Relaxed surfaces of NbTe5 (Cmcm)

Miller indices refer to the conventional cell with roughly a = 3.8 Å, b = 15.0 Å, c = 14.0 Å. A slab's termination, or an adsorbate's site, needn't be the most stable one. Unless it was free, the lattice is the bulk crystal's, which may come from another functional.

A (010) slab (2 Nb and 10 Te atoms), relaxed in RPBE:
12
Lattice="3.7637 0 0 0 13.9865 0 0 0 19.4915" pbc="T T F"
Te 0 9.112 7.293
Te 0 11.867 7.293
Te 1.882 3.497 8.281
Te 0 0.943 9.035
Te 0 6.051 9.035
Nb 1.882 10.49 9.029
Nb 0 3.497 10.463
Te 1.882 7.936 10.457
Te 1.882 13.044 10.457
Te 0 10.49 11.211
Te 1.882 2.119 12.198
Te 1.882 4.874 12.198

A (010) slab with H added as an adsorbate (1 H, 4 Nb and 20 Te atoms), relaxed in RPBE with the first 12 atoms held:
25
Lattice="7.5273 0 0 0 13.9865 0 0 0 19.4915" pbc="T T F"
Te 0 9.112 6.043
Te 3.764 9.112 6.043
Te 0 11.867 6.043
Te 3.764 11.867 6.043
Te 1.882 3.497 7.031
Te 5.645 3.497 7.031
Te 0 0.943 7.785
Te 3.764 0.943 7.785
Te 0 6.051 7.785
Te 3.764 6.051 7.785
Nb 1.882 10.49 7.779
Nb 5.645 10.49 7.779
Te 1.886 7.976 9.141
Te 5.648 7.932 9.189
Te 1.884 13.049 9.191
Te 5.647 13.054 9.203
Nb 0.139 3.495 9.277
Nb 3.624 3.495 9.278
Te 3.769 10.494 9.963
Te 7.525 10.493 9.963
Te 1.881 1.919 10.857
Te 5.647 2.125 10.914
Te 5.644 4.848 10.904
Te 1.882 5.094 10.98
H 1.894 4.334 12.513

A (010) slab with H added as an adsorbate (1 H, 4 Nb and 20 Te atoms), relaxed in RPBE with the first 12 atoms held:
25
Lattice="7.5273 0 0 0 13.9865 0 0 0 19.4915" pbc="T T F"
Te 0 9.112 6.043
Te 3.764 9.112 6.043
Te 0 11.867 6.043
Te 3.764 11.867 6.043
Te 1.882 3.497 7.031
Te 5.645 3.497 7.031
Te 0 0.943 7.785
Te 3.764 0.943 7.785
Te 0 6.051 7.785
Te 3.764 6.051 7.785
Nb 1.882 10.49 7.779
Nb 5.645 10.49 7.779
Nb 3.596 3.497 9.237
Te 1.88 7.91 9.192
Te 5.637 7.922 9.201
Te 1.88 13.069 9.192
Te 5.637 13.057 9.201
Nb 0.095 3.497 9.332
Te 3.771 10.49 9.961
Te 7.525 10.49 9.959
Te 5.566 2.104 10.845
Te 5.566 4.889 10.845
Te 1.993 2.055 11.042
Te 1.993 4.938 11.042
H 0.134 3.497 11.054

A (010) slab with OH added as an adsorbate (1 H, 4 Nb, 1 O and 20 Te atoms), relaxed in RPBE with the first 12 atoms held:
26
Lattice="7.5273 0 0 0 13.9865 0 0 0 19.4915" pbc="T T F"
Te 0 9.112 6.043
Te 3.764 9.112 6.043
Te 0 11.867 6.043
Te 3.764 11.867 6.043
Te 1.882 3.497 7.031
Te 5.645 3.497 7.031
Te 0 0.943 7.785
Te 3.764 0.943 7.785
Te 0 6.051 7.785
Te 3.764 6.051 7.785
Nb 1.882 10.49 7.779
Nb 5.645 10.49 7.779
Te 1.909 13.031 9.145
Nb 3.709 3.524 9.208
Te 1.874 7.946 9.167
Te 5.645 7.932 9.19
Te 5.661 13.047 9.185
Nb 0.032 3.465 9.275
Te 0.002 10.524 9.955
Te 3.764 10.495 9.955
Te 5.523 2.131 10.939
Te 1.957 4.922 10.878
Te 5.656 4.857 10.949
Te 1.6 2.083 11.255
O 0.487 0.285 11.768
H 0.876 13.955 12.604

A (010) slab with OH added as an adsorbate (1 H, 4 Nb, 1 O and 20 Te atoms), relaxed in RPBE with the first 12 atoms held:
26
Lattice="7.5273 0 0 0 13.9865 0 0 0 19.4915" pbc="T T F"
Te 0 9.112 6.043
Te 3.764 9.112 6.043
Te 0 11.867 6.043
Te 3.764 11.867 6.043
Te 1.882 3.497 7.031
Te 5.645 3.497 7.031
Te 0 0.943 7.785
Te 3.764 0.943 7.785
Te 0 6.051 7.785
Te 3.764 6.051 7.785
Nb 1.882 10.49 7.779
Nb 5.645 10.49 7.779
Nb 0.003 3.495 9.216
Nb 3.761 3.494 9.217
Te 1.878 7.922 9.185
Te 5.65 7.911 9.161
Te 5.649 13.063 9.194
Te 1.876 13.06 9.511
Te 3.795 10.412 9.944
Te 7.493 10.419 9.948
Te 1.882 2.082 10.916
Te 5.648 2.103 10.927
Te 1.882 4.861 10.962
Te 5.644 4.856 10.961
O 1.732 12.375 11.55
H 2.609 12.541 11.945

A (010) slab (4 Nb and 20 Te atoms), relaxed in RPBE with the first 12 atoms held:
24
Lattice="7.5273 0 0 0 13.9865 0 0 0 19.4915" pbc="T T F"
Te 0 9.112 6.043
Te 3.764 9.112 6.043
Te 0 11.867 6.043
Te 3.764 11.867 6.043
Te 1.882 3.497 7.031
Te 5.645 3.497 7.031
Te 0 0.943 7.785
Te 3.764 0.943 7.785
Te 0 6.051 7.785
Te 3.764 6.051 7.785
Nb 1.882 10.49 7.779
Nb 5.645 10.49 7.779
Nb 0.004 3.498 9.217
Nb 3.76 3.498 9.218
Te 1.881 7.919 9.189
Te 5.645 7.921 9.189
Te 1.881 13.058 9.19
Te 5.645 13.057 9.192
Te 0.001 10.49 9.959
Te 3.763 10.488 9.959
Te 1.883 2.118 10.956
Te 5.646 2.118 10.951
Te 1.881 4.873 10.958
Te 5.645 4.87 10.955

A (010) slab with O added as an adsorbate (4 Nb, 1 O and 20 Te atoms), relaxed in RPBE with the first 12 atoms held:
25
Lattice="7.5273 0 0 0 13.9865 0 0 0 19.4915" pbc="T T F"
Te 0 9.112 6.043
Te 3.764 9.112 6.043
Te 0 11.867 6.043
Te 3.764 11.867 6.043
Te 1.882 3.497 7.031
Te 5.645 3.497 7.031
Te 0 0.943 7.785
Te 3.764 0.943 7.785
Te 0 6.051 7.785
Te 3.764 6.051 7.785
Nb 1.882 10.49 7.779
Nb 5.645 10.49 7.779
Te 1.876 7.914 9.187
Te 5.652 7.913 9.186
Te 1.882 13.061 9.171
Te 5.646 13.06 9.171
Nb 7.526 3.444 9.317
Nb 3.764 3.457 9.317
Te 0 10.514 9.959
Te 3.764 10.503 9.962
O 7.525 2.273 10.669
Te 1.918 4.909 10.921
Te 5.608 4.911 10.919
Te 2.42 2.037 11.563
Te 5.104 2.035 11.565

A (010) slab with O added as an adsorbate (4 Nb, 1 O and 20 Te atoms), relaxed in RPBE with the first 12 atoms held:
25
Lattice="7.5273 0 0 0 13.9865 0 0 0 19.4915" pbc="T T F"
Te 0 9.112 6.043
Te 3.764 9.112 6.043
Te 0 11.867 6.043
Te 3.764 11.867 6.043
Te 1.882 3.497 7.031
Te 5.645 3.497 7.031
Te 0 0.943 7.785
Te 3.764 0.943 7.785
Te 0 6.051 7.785
Te 3.764 6.051 7.785
Nb 1.882 10.49 7.779
Nb 5.645 10.49 7.779
Te 5.645 7.934 9.192
Te 1.882 7.953 9.167
Te 1.882 13.027 9.167
Te 5.645 13.046 9.192
Nb 0.169 3.497 9.263
Nb 3.595 3.497 9.263
Te 3.771 10.49 9.961
Te 7.52 10.49 9.961
Te 5.645 2.148 10.9
Te 5.645 4.846 10.9
Te 1.882 2.015 11.023
Te 1.882 4.978 11.023
O 1.882 3.497 12.468

A (010) slab with CO added as an adsorbate (1 C, 4 Nb, 1 O and 20 Te atoms), relaxed in RPBE with the first 12 atoms held:
26
Lattice="7.5273 0 0 0 13.9865 0 0 0 19.4915" pbc="T T F"
Te 0 9.112 6.043
Te 3.764 9.112 6.043
Te 0 11.867 6.043
Te 3.764 11.867 6.043
Te 1.882 3.497 7.031
Te 5.645 3.497 7.031
Te 0 0.943 7.785
Te 3.764 0.943 7.785
Te 0 6.051 7.785
Te 3.764 6.051 7.785
Nb 1.882 10.49 7.779
Nb 5.645 10.49 7.779
Nb 0.003 3.497 9.218
Nb 3.761 3.497 9.218
Te 1.882 7.921 9.191
Te 5.646 7.921 9.191
Te 1.882 13.058 9.191
Te 5.646 13.059 9.191
Te 0 10.49 9.96
Te 3.764 10.491 9.959
Te 1.882 2.119 10.957
Te 5.645 2.12 10.954
Te 1.882 4.873 10.957
Te 5.646 4.873 10.954
O 2.959 8.846 14.263
C 3.689 7.985 14.419

A (010) slab with N added as an adsorbate (1 N, 4 Nb and 20 Te atoms), relaxed in RPBE with the first 12 atoms held:
25
Lattice="7.5273 0 0 0 13.9865 0 0 0 19.4915" pbc="T T F"
Te 0 9.112 6.043
Te 3.764 9.112 6.043
Te 0 11.867 6.043
Te 3.764 11.867 6.043
Te 1.882 3.497 7.031
Te 5.645 3.497 7.031
Te 0 0.943 7.785
Te 3.764 0.943 7.785
Te 0 6.051 7.785
Te 3.764 6.051 7.785
Nb 1.882 10.49 7.779
Nb 5.645 10.49 7.779
Te 5.634 13.045 9.143
Te 1.882 7.921 9.183
Te 5.652 7.899 9.186
Te 1.872 13.044 9.205
Nb 7.291 3.459 9.314
Nb 4.016 3.548 9.417
N 5.702 4.59 10.008
Te 0.006 10.495 9.96
Te 3.762 10.451 9.959
Te 1.911 2.158 10.914
Te 1.735 4.908 10.857
Te 5.746 1.608 11.122
Te 5.264 4.262 11.998

A (010) slab with N added as an adsorbate (1 N, 4 Nb and 20 Te atoms), relaxed in RPBE with the first 12 atoms held:
25
Lattice="7.5273 0 0 0 13.9865 0 0 0 19.4915" pbc="T T F"
Te 0 9.112 6.043
Te 3.764 9.112 6.043
Te 0 11.867 6.043
Te 3.764 11.867 6.043
Te 1.882 3.497 7.031
Te 5.645 3.497 7.031
Te 0 0.943 7.785
Te 3.764 0.943 7.785
Te 0 6.051 7.785
Te 3.764 6.051 7.785
Nb 1.882 10.49 7.779
Nb 5.645 10.49 7.779
Te 5.667 7.97 9.149
Te 5.667 13.008 9.149
Te 1.894 7.93 9.199
Te 1.895 13.048 9.198
Nb 3.845 3.497 9.27
Nb 7.374 3.499 9.372
Te 0.006 10.488 9.959
Te 3.759 10.492 9.959
Te 5.563 1.893 10.894
Te 1.892 2.119 10.916
Te 1.892 4.873 10.92
Te 5.56 5.104 10.895
N 6.78 3.5 11.484

A (010) slab with C added as an adsorbate (1 C, 4 Nb and 20 Te atoms), relaxed in RPBE with the first 12 atoms held:
25
Lattice="7.5273 0 0 0 13.9865 0 0 0 19.4915" pbc="T T F"
Te 0 9.112 6.043
Te 3.764 9.112 6.043
Te 0 11.867 6.043
Te 3.764 11.867 6.043
Te 1.882 3.497 7.031
Te 5.645 3.497 7.031
Te 0 0.943 7.785
Te 3.764 0.943 7.785
Te 0 6.051 7.785
Te 3.764 6.051 7.785
Nb 1.882 10.49 7.779
Nb 5.645 10.49 7.779
Te 5.66 7.964 9.13
Te 5.659 13.016 9.13
Te 1.894 7.927 9.19
Te 1.894 13.053 9.19
Nb 3.908 3.496 9.302
Nb 7.362 3.496 9.38
Te 0.007 10.49 9.959
Te 3.757 10.49 9.957
Te 5.57 1.874 10.939
Te 1.916 2.133 10.924
Te 1.916 4.86 10.921
Te 5.57 5.12 10.936
C 6.857 3.498 11.57

A (010) slab with C added as an adsorbate (1 C, 4 Nb and 20 Te atoms), relaxed in RPBE with the first 12 atoms held:
25
Lattice="7.5273 0 0 0 13.9865 0 0 0 19.4915" pbc="T T F"
Te 0 9.112 6.043
Te 3.764 9.112 6.043
Te 0 11.867 6.043
Te 3.764 11.867 6.043
Te 1.882 3.497 7.031
Te 5.645 3.497 7.031
Te 0 0.943 7.785
Te 3.764 0.943 7.785
Te 0 6.051 7.785
Te 3.764 6.051 7.785
Nb 1.882 10.49 7.779
Nb 5.645 10.49 7.779
Te 5.645 13.09 9.139
Nb 3.797 3.487 9.209
Nb 7.494 3.487 9.209
Te 5.645 7.907 9.188
Te 1.882 13.141 9.21
Te 1.882 8.008 9.262
C 1.882 10.086 9.91
Te 3.907 10.71 10.262
Te 7.384 10.71 10.262
Te 1.882 2.117 10.942
Te 1.882 4.866 10.915
Te 5.645 2.125 10.99
Te 5.645 4.874 10.957

A (010) slab with C added as an adsorbate (1 C, 4 Nb and 20 Te atoms), relaxed in RPBE with the first 12 atoms held:
25
Lattice="7.5273 0 0 0 13.9865 0 0 0 19.4915" pbc="T T F"
Te 0 9.112 6.043
Te 3.764 9.112 6.043
Te 0 11.867 6.043
Te 3.764 11.867 6.043
Te 1.882 3.497 7.031
Te 5.645 3.497 7.031
Te 0 0.943 7.785
Te 3.764 0.943 7.785
Te 0 6.051 7.785
Te 3.764 6.051 7.785
Nb 1.882 10.49 7.779
Nb 5.645 10.49 7.779
Te 1.879 7.927 9.18
Te 5.648 7.927 9.18
Te 1.88 13.053 9.18
Te 5.648 13.053 9.18
Nb 0 3.497 9.319
Nb 3.764 3.497 9.322
Te 0 10.49 9.96
Te 3.764 10.488 9.956
Te 1.9 2.001 10.917
Te 5.628 2.001 10.917
Te 1.9 4.993 10.917
Te 5.627 4.993 10.917
C 0 3.498 11.49
